Relaxed structures: Fd-3m SrPd2(110) on Fd-3m TiW(110) [bcc (110)]

2 cells of SrPd2(110) on 3 of TiW(110), with [001] along [1-1-2]; the film is strained by −0.9% and −0.9% in the plane and +1.1% along its normal. The learned potential PET-MAD placed the film on the substrate, for up to three pairs of terminations. DFT then relaxed up to 6 Å on each side of the interface, with the rest of the substrate held and the rest of the film rigid, and the same atoms of each slab alone.

The strained slab of Fd-3m SrPd2(110) alone (40 Pd and 20 Sr atoms), relaxed in r2SCAN+rVV10:
60
Lattice="4.4839 6.3411 0 -8.9677 6.3411 0 0 0 25.6" pbc="T T F"
Pd -0.006 3.969 6.538
Pd -4.489 7.139 6.538
Pd 0.016 8.756 6.54
Pd -4.467 11.927 6.54
Sr -1.766 6.235 7.432
Sr 1.776 6.489 7.435
Sr -6.25 9.405 7.432
Sr -2.708 9.659 7.435
Pd 0.006 1.607 7.913
Pd -2.236 3.192 7.913
Pd -4.478 4.777 7.913
Pd -6.72 6.362 7.913
Pd 0.047 4.043 9.185
Pd -4.437 7.213 9.185
Pd -0.035 8.683 9.185
Pd -4.519 11.854 9.185
Sr -1.701 1.571 10.509
Sr -6.185 4.741 10.509
Sr -2.77 4.814 10.508
Sr -7.254 7.984 10.508
Pd 2.248 4.777 10.552
Pd 0.006 6.363 10.552
Pd -2.236 7.948 10.552
Pd -4.478 9.533 10.552
Pd 0.007 3.985 11.929
Pd -4.477 7.155 11.929
Pd 0.006 8.741 11.929
Pd -4.478 11.912 11.929
Pd 0.009 1.607 13.33
Pd -2.233 3.189 13.329
Pd -4.475 4.778 13.33
Pd -6.717 6.359 13.329
Sr -1.68 6.354 13.329
Sr 1.691 6.369 13.33
Sr -6.164 9.525 13.329
Sr -2.793 9.54 13.33
Pd 0.029 4.013 14.709
Pd -4.454 7.184 14.709
Pd -0.011 8.712 14.709
Pd -4.495 11.883 14.709
Sr -1.684 1.59 16.042
Sr -6.168 4.761 16.042
Sr -2.787 4.789 16.041
Sr -7.271 7.959 16.041
Pd 2.252 4.778 16.154
Pd 0.01 6.364 16.153
Pd -2.232 7.949 16.154
Pd -4.473 9.534 16.153
Pd 0.078 4.082 17.591
Pd -4.406 7.252 17.591
Pd -0.057 8.643 17.591
Pd -4.541 11.814 17.591
Pd 0.008 1.606 18.644
Pd -2.231 3.191 18.645
Pd -4.476 4.776 18.644
Pd -6.715 6.361 18.645
Sr -1.844 6.126 19.037
Sr 1.859 6.606 19.046
Sr -6.328 9.297 19.037
Sr -2.624 9.777 19.046

The interface (40 Pd, 20 Sr, 36 Ti and 36 W atoms), relaxed in r2SCAN+rVV10:
132
Lattice="4.4839 6.3411 0 -8.9677 6.3411 0 0 0 40.32" pbc="T T F"
Ti -2.241 3.147 7.011
Ti -4.483 4.777 7.014
Ti 0.001 4.777 7.014
Ti -6.725 9.488 7.011
Ti -2.241 9.488 7.011
Ti -4.483 11.118 7.014
W 0 1.574 7.197
W -6.725 6.344 7.192
W -2.241 6.344 7.192
W 2.243 6.344 7.192
W -4.484 7.915 7.197
W 0 7.915 7.197
Ti -2.243 1.586 9.295
W -4.485 3.178 9.255
W -0.001 3.178 9.255
W -2.242 4.745 9.255
W 2.242 4.745 9.255
Ti -4.485 6.337 9.296
Ti -0.001 6.337 9.296
Ti -6.726 7.927 9.295
Ti -2.242 7.927 9.295
W -4.485 9.519 9.255
W -2.242 11.087 9.255
Ti -4.485 12.678 9.296
W 0 1.585 11.516
Ti -2.242 3.171 11.516
Ti 2.242 3.171 11.516
Ti -4.484 4.756 11.516
Ti 0 4.756 11.516
W -6.726 6.341 11.516
W -2.242 6.341 11.516
W 2.242 6.341 11.516
W -4.484 7.926 11.516
W 0 7.926 11.516
Ti -2.242 9.512 11.516
Ti -4.484 11.097 11.516
W -4.487 3.18 13.743
W 0.004 3.171 13.743
W 2.255 4.749 13.726
W -6.716 4.758 13.727
W -4.482 9.509 13.738
Ti -2.256 1.599 13.756
W -2.236 4.766 13.753
Ti -8.962 6.346 13.754
Ti 0.018 6.345 13.768
Ti -4.472 6.353 13.777
Ti -6.718 7.915 13.78
Ti -2.238 7.922 13.757
W 0.001 1.591 15.981
Ti -2.231 3.207 15.988
Ti 0.02 4.744 15.99
Ti -4.462 4.788 15.994
W -2.224 6.328 15.999
W 2.248 6.344 15.962
W -6.709 6.387 15.997
W -4.461 7.925 16.022
W 0.002 7.93 15.993
Ti -6.711 9.45 15.983
Ti -2.232 9.539 15.957
Ti -4.468 11.088 15.96
Ti -2.23 1.699 18.148
W 0.032 3.236 18.104
W -4.481 3.281 18.078
W 2.29 4.637 18.059
W -6.721 4.818 18.07
Ti 4.407 6.32 18.131
Ti -2.214 7.911 18.117
W -4.487 9.552 18.149
W -2.227 4.701 18.275
Ti 0.009 6.294 18.258
Ti -4.416 6.38 18.306
Ti -6.724 7.915 18.508
Pd 2.202 6.24 20.017
Pd -2.297 9.337 20.042
Pd -2.395 6.518 20.383
Pd 2.109 3.408 20.529
Pd -0.187 4.946 20.48
Pd -4.699 8.089 20.475
Sr -0.557 2.084 21.142
Sr -4.155 11.352 21.135
Sr -5.081 5.178 21.163
Sr 0.333 8.219 21.155
Pd -2.277 4.39 22.395
Pd -6.776 7.516 22.367
Pd 2.02 5.756 22.562
Pd -2.449 8.881 22.583
Pd -0.117 0.304 23.807
Pd -2.358 1.9 23.804
Pd -4.599 3.479 23.815
Pd -6.858 5.051 23.802
Sr 0.449 3.463 23.904
Sr -4.045 6.631 23.896
Sr -0.69 6.615 23.872
Sr -5.186 9.78 23.858
Pd -2.353 4.265 25.212
Pd -6.839 7.43 25.203
Pd 2.138 5.864 25.266
Pd -2.349 9.036 25.274
Sr -0.678 1.884 26.628
Pd 2.124 3.463 26.628
Pd -0.118 5.045 26.627
Sr -5.162 5.054 26.628
Pd -2.36 6.634 26.628
Pd -4.602 8.215 26.627
Sr 0.435 8.21 26.628
Sr -4.049 11.381 26.628
Pd -2.362 4.255 28.026
Pd 2.121 5.841 28.026
Pd -6.846 7.426 28.026
Pd -2.363 9.012 28.026
Pd -0.11 0.3 29.434
Pd -2.357 1.89 29.435
Sr 0.415 3.43 29.4
Pd -4.594 3.471 29.434
Pd -6.841 5.06 29.435
Sr -4.069 6.601 29.4
Sr -0.673 6.651 29.391
Sr -5.157 9.821 29.391
Pd 2.148 5.876 30.742
Pd -2.336 9.047 30.742
Pd -2.418 4.177 30.875
Pd -6.901 7.348 30.875
Pd 2.111 3.435 32.013
Pd -0.142 5.031 32.012
Pd -2.373 6.605 32.013
Pd -4.626 8.201 32.012
Sr 0.303 8.028 32.431
Sr -4.181 11.199 32.431
Sr -0.549 2.071 32.453
Sr -5.033 5.241 32.453
Pd 2.126 5.85 33.37
Pd -2.358 9.02 33.37

The strained slab of Fd-3m SrPd2(110) alone (40 Pd and 20 Sr atoms), relaxed in r2SCAN+rVV10:
60
Lattice="4.4839 6.3411 0 -8.9677 6.3411 0 0 0 26.88" pbc="T T F"
Pd 2.168 5.865 6.689
Pd -2.317 9.035 6.689
Sr -0.534 2.045 7.606
Sr -5.019 5.213 7.611
Sr 0.337 8.032 7.657
Sr -4.147 11.204 7.657
Pd 2.138 3.433 8.048
Pd -0.115 5.025 8.048
Pd -2.346 6.603 8.048
Pd -4.599 8.196 8.049
Pd -2.404 4.156 9.2
Pd -6.888 7.327 9.2
Pd 2.169 5.869 9.314
Pd -2.314 9.04 9.314
Pd -0.102 0.277 10.628
Pd -2.346 1.864 10.627
Pd -4.585 3.447 10.627
Sr 0.43 3.408 10.648
Pd -6.83 5.035 10.628
Sr -4.054 6.58 10.649
Sr -0.656 6.628 10.662
Sr -5.14 9.8 10.662
Pd -2.355 4.229 12.036
Pd -6.839 7.4 12.036
Pd 2.138 5.827 12.051
Pd -2.345 8.998 12.051
Sr -0.666 1.867 13.427
Pd 2.136 3.446 13.427
Sr -5.15 5.037 13.427
Pd -0.106 5.028 13.426
Pd -2.347 6.617 13.427
Pd -4.59 8.198 13.426
Sr 0.447 8.193 13.426
Sr -4.037 11.364 13.426
Pd -2.35 4.238 14.825
Pd 2.133 5.824 14.825
Pd -6.834 7.409 14.825
Pd -2.35 8.995 14.825
Pd -0.098 0.283 16.233
Pd -2.345 1.872 16.234
Sr 0.427 3.413 16.199
Pd -4.582 3.454 16.233
Pd -6.829 5.043 16.234
Sr -4.057 6.583 16.199
Sr -0.661 6.634 16.19
Sr -5.145 9.804 16.19
Pd 2.16 5.859 17.541
Pd -2.324 9.03 17.541
Pd -2.405 4.16 17.673
Pd -6.889 7.331 17.673
Pd 2.123 3.418 18.811
Pd -0.13 5.014 18.81
Pd -2.361 6.588 18.811
Pd -4.614 8.184 18.81
Sr 0.316 8.011 19.23
Sr -4.168 11.182 19.23
Sr -0.537 2.054 19.251
Sr -5.021 5.224 19.251
Pd 2.138 5.833 20.169
Pd -2.346 9.003 20.169

The interface (40 Pd, 20 Sr, 36 Ti and 36 W atoms), relaxed in r2SCAN+rVV10:
132
Lattice="4.4839 6.3411 0 -8.9677 6.3411 0 0 0 40.32" pbc="T T F"
Ti -2.241 3.147 7.163
Ti -4.483 4.777 7.166
Ti 0.001 4.777 7.166
Ti -6.725 9.488 7.163
Ti -2.241 9.488 7.163
Ti -4.483 11.118 7.166
W 0 1.574 7.349
W -6.725 6.344 7.344
W -2.241 6.344 7.344
W 2.243 6.344 7.344
W -4.484 7.915 7.349
W 0 7.915 7.349
Ti -2.243 1.586 9.447
W -4.485 3.178 9.407
W -0.001 3.178 9.407
W -2.242 4.745 9.407
W 2.242 4.745 9.407
Ti -4.485 6.337 9.448
Ti -0.001 6.337 9.448
Ti -6.726 7.927 9.447
Ti -2.242 7.927 9.447
W -4.485 9.519 9.407
W -2.242 11.087 9.407
Ti -4.485 12.678 9.448
W 0 1.585 11.668
Ti -2.242 3.171 11.668
Ti 2.242 3.171 11.668
Ti -4.484 4.756 11.668
Ti 0 4.756 11.668
W -6.726 6.341 11.668
W -2.242 6.341 11.668
W 2.242 6.341 11.668
W -4.484 7.926 11.668
W 0 7.926 11.668
Ti -2.242 9.512 11.668
Ti -4.484 11.097 11.668
W -4.482 3.17 13.896
W -0.01 3.18 13.875
W -2.235 4.75 13.889
W 2.25 4.759 13.904
Ti -4.466 6.333 13.89
Ti 0 6.343 13.926
Ti -6.726 7.924 13.896
Ti -2.235 7.929 13.929
Ti 2.218 7.91 13.929
W -4.48 9.516 13.894
W -2.236 11.089 13.889
Ti -4.476 12.675 13.926
W -0.022 1.571 16.127
Ti -2.282 3.141 16.12
Ti -4.494 4.735 16.11
Ti 0.027 4.774 16.132
W -6.733 6.343 16.103
W -2.216 6.341 16.137
W -4.459 7.925 16.105
Ti -6.699 9.52 16.094
Ti -2.233 9.514 16.145
W 2.238 6.344 16.191
W 0.001 7.908 16.217
Ti -4.491 11.122 16.221
W 0.003 3.186 18.152
W -2.269 4.689 18.19
Ti -4.491 6.333 18.196
Ti -6.684 7.98 18.189
W -2.338 11.079 18.219
W 2.364 4.672 18.272
W -4.514 3.331 18.4
Ti 2.075 7.937 18.41
Ti -2.093 7.96 18.367
W -4.455 9.41 18.387
Ti -0.012 0.165 18.623
Ti 0.036 6.064 18.682
Pd 2.25 6.318 20.489
Pd 0.02 7.934 20.518
Pd -2.243 9.483 20.488
Pd -4.491 11.061 20.534
Sr -1.705 3.113 21.075
Sr 1.762 3.206 21.056
Sr -6.237 6.176 21.087
Sr -2.762 6.39 21.096
Pd -0.053 0.691 22.218
Pd 0.066 5.636 22.213
Pd -4.388 8.769 22.249
Pd -4.566 3.849 22.257
Pd 0.02 3.159 23.646
Pd -2.232 4.734 23.649
Pd -6.717 7.902 23.644
Sr 2.827 4.757 23.708
Pd -4.48 6.314 23.668
Sr -1.651 7.928 23.726
Sr 1.678 7.886 23.705
Sr -2.826 11.047 23.744
Pd 0.002 0.772 25.031
Pd -4.477 3.934 25.042
Pd 0.015 5.536 25.032
Pd -4.476 8.701 25.041
Sr -1.679 3.143 26.446
Sr 1.692 3.158 26.447
Sr -6.163 6.314 26.446
Sr -2.792 6.328 26.447
Pd 2.251 6.319 26.446
Pd 0.01 7.908 26.447
Pd -2.232 9.489 26.446
Pd -4.474 11.078 26.447
Pd 0.007 0.774 27.845
Pd -4.477 3.945 27.845
Pd 0.007 5.529 27.845
Pd -4.476 8.7 27.845
Pd 0.009 3.152 29.232
Pd -2.234 4.736 29.233
Sr 2.78 4.697 29.243
Pd -4.475 6.323 29.232
Pd -6.717 7.907 29.233
Sr -1.704 7.868 29.243
Sr 1.712 7.947 29.243
Sr -2.771 11.118 29.243
Pd 0.04 0.821 30.577
Pd -4.444 3.991 30.577
Pd -0.024 5.484 30.577
Pd -4.508 8.655 30.577
Pd 2.25 6.321 31.827
Pd 0.007 7.908 31.826
Pd -2.234 9.491 31.827
Pd -4.477 11.078 31.826
Sr -1.78 3.003 32.371
Sr 1.79 3.3 32.369
Sr -6.264 6.173 32.371
Sr -2.693 6.47 32.369
Pd -0.02 0.738 33.221
Pd -4.504 3.909 33.221
Pd 0.027 5.563 33.219
Pd -4.456 8.734 33.219

The strained slab of Fd-3m SrPd2(110) alone (40 Pd and 20 Sr atoms), relaxed in r2SCAN+rVV10:
60
Lattice="4.4839 6.3411 0 -8.9677 6.3411 0 0 0 25.6" pbc="T T F"
Sr -1.833 2.923 6.577
Sr 1.851 3.377 6.571
Sr -6.317 6.093 6.577
Sr -2.633 6.547 6.571
Pd 2.251 6.318 6.957
Pd 0.009 7.903 6.957
Pd -2.233 9.489 6.957
Pd -4.475 11.074 6.957
Pd 0.082 0.873 8.018
Pd -4.402 4.044 8.018
Pd -0.065 5.421 8.018
Pd -4.548 8.591 8.018
Pd 0.009 3.147 9.446
Pd -2.233 4.732 9.445
Pd -4.475 6.317 9.446
Pd -6.717 7.902 9.445
Sr 2.799 4.715 9.547
Sr -1.685 7.886 9.547
Sr 1.7 7.917 9.548
Sr -2.783 11.088 9.548
Pd 0.015 0.778 10.865
Pd -4.468 3.949 10.865
Pd 0.001 5.516 10.866
Pd -4.482 8.686 10.866
Sr -1.679 3.139 12.271
Sr 1.692 3.154 12.272
Sr -6.163 6.309 12.271
Sr -2.792 6.324 12.272
Pd 2.252 6.314 12.271
Pd 0.01 7.904 12.272
Pd -2.232 9.485 12.271
Pd -4.473 11.074 12.272
Pd 0.007 0.77 13.67
Pd -4.476 3.941 13.67
Pd 0.008 5.525 13.67
Pd -4.476 8.696 13.67
Pd 0.009 3.148 15.057
Pd -2.233 4.732 15.058
Sr 2.78 4.693 15.068
Pd -4.475 6.319 15.057
Pd -6.717 7.903 15.058
Sr -1.704 7.864 15.068
Sr 1.713 7.943 15.068
Sr -2.771 11.114 15.068
Pd 0.04 0.816 16.402
Pd -4.443 3.987 16.402
Pd -0.023 5.48 16.402
Pd -4.507 8.65 16.402
Pd 2.25 6.316 17.652
Pd 0.008 7.903 17.651
Pd -2.233 9.487 17.652
Pd -4.476 11.074 17.651
Sr -1.78 2.998 18.196
Sr 1.791 3.296 18.194
Sr -6.264 6.169 18.196
Sr -2.693 6.466 18.194
Pd -0.019 0.734 19.046
Pd -4.503 3.905 19.046
Pd 0.028 5.559 19.044
Pd -4.456 8.73 19.044
